Relaxed surfaces of SiZn2S2 (Imm2)

Miller indices refer to the conventional cell with roughly a = 3.8 Å, b = 19.1 Å, c = 5.4 Å. A slab's termination, or an adsorbate's site, needn't be the most stable one. Unless it was free, the lattice is the bulk crystal's, which may come from another functional.

A (010) slab (8 S, 4 Si and 8 Zn atoms), relaxed in r2SCAN with the first 8 atoms held:
20
Lattice="3.8106 0 0 0 5.4527 0 0 0 31.0866" pbc="T T F"
Zn 1.905 2.828 12.592
S 0 4.165 12.722
S 1.905 1.439 14.464
Zn 0 0.101 14.593
Zn 1.905 2.628 16.493
S 0 4.111 16.5
Si 1.905 1.215 18.354
Si 0 5.374 18.354
S 1.905 1.456 6.968
Zn 0 0.19 7.349
Si 1.905 2.628 8.81
Si 0 3.904 8.835
S 1.905 1.389 10.692
Zn 0 5.354 10.691
Zn 1.905 2.648 20.189
S 0 4.131 20.231
Zn 0 0.102 22.22
S 1.905 1.44 22.217
Zn 1.905 3.19 23.644
S 0 4.267 24.14

A (010) slab (8 S, 4 Si and 8 Zn atoms), relaxed in r2SCAN:
20
Lattice="3.8106 0 0 0 5.4527 0 0 0 31.2445" pbc="T T F"
S 0 4.166 6.844
Zn 1.905 3.146 7.514
Zn 0 5.274 8.912
S 1.905 1.338 9.021
Si 0 3.911 10.841
Si 1.905 2.606 10.878
S 1.905 1.348 12.726
Zn 0 5.317 12.709
Zn 1.905 2.794 14.63
S 0 4.132 14.745
S 1.905 1.405 16.5
Zn 0 0.068 16.615
Zn 1.905 2.59 18.536
S 0 4.074 18.518
Si 1.905 1.185 20.403
Si 0 5.333 20.366
S 0 4.064 22.224
Zn 1.905 2.548 22.332
Zn 0 0.42 23.73
S 1.905 1.439 24.4

A (152) slab (24 S, 12 Si and 24 Zn atoms), relaxed in r2SCAN with the first 20 atoms held:
60
Lattice="9.371 0 0 3.0623 11.019 0 0 0 23.7215" pbc="T T F"
Zn 3.078 1.091 10.816
Si 11.59 9.964 10.803
S 5.491 1.036 10.897
S 8.622 5.395 10.919
S 5.454 7.735 10.948
Zn 3.042 7.778 10.86
Si 9.289 9.936 10.852
Zn 9.43 3.209 10.954
S 2.387 3.331 11.001
Zn 6.294 5.496 11.003
Si 8.491 8.849 12.719
Zn 12.413 10.995 12.732
S 5.523 4.279 12.836
Zn 9.314 6.662 12.776
Si 6.189 8.82 12.768
S 5.454 10.939 12.813
Zn 6.331 2.093 12.87
S 8.659 2.216 12.918
Zn 3.195 4.381 12.919
S 2.355 6.619 12.864
Si 5.449 1.439 6.429
S 5.48 7.661 6.966
S 2.405 3.32 7.061
S 8.626 5.554 7.071
S 11.66 10.055 7.103
Si 3.418 1.382 7.406
Zn 9.27 10.435 7.359
Zn 9.572 3.575 7.578
Zn 6.42 5.718 7.562
Zn 3.356 8.058 7.604
Zn 5.981 2.09 8.699
Zn 6.144 8.882 8.847
Si 9.318 0.034 8.913
Si 2.26 0.051 8.87
S 8.494 2.119 8.985
Zn 3.155 4.376 9.025
S 2.328 6.54 8.996
Zn 9.36 6.597 9.01
S 8.546 8.864 9.021
S 5.47 4.385 9.132
Si 5.365 7.669 14.612
Zn 9.336 9.872 14.641
S 11.727 9.834 14.724
S 5.561 1.058 14.812
S 2.437 3.193 14.762
Zn 6.138 5.472 14.826
S 8.658 5.501 14.846
Si 3.041 7.688 14.771
Zn 3.23 0.999 14.853
Zn 9.494 3.23 14.889
Si 9.732 6.889 16.123
Zn 3.39 4.719 16.244
Zn 6.343 9.04 16.183
Zn 0.39 0.176 16.265
Zn 6.573 2.463 16.286
S 8.69 8.65 16.659
S 8.749 2.134 16.779
S 5.591 4.388 16.802
S 2.557 0.059 16.861
Si 2.485 6.828 16.888
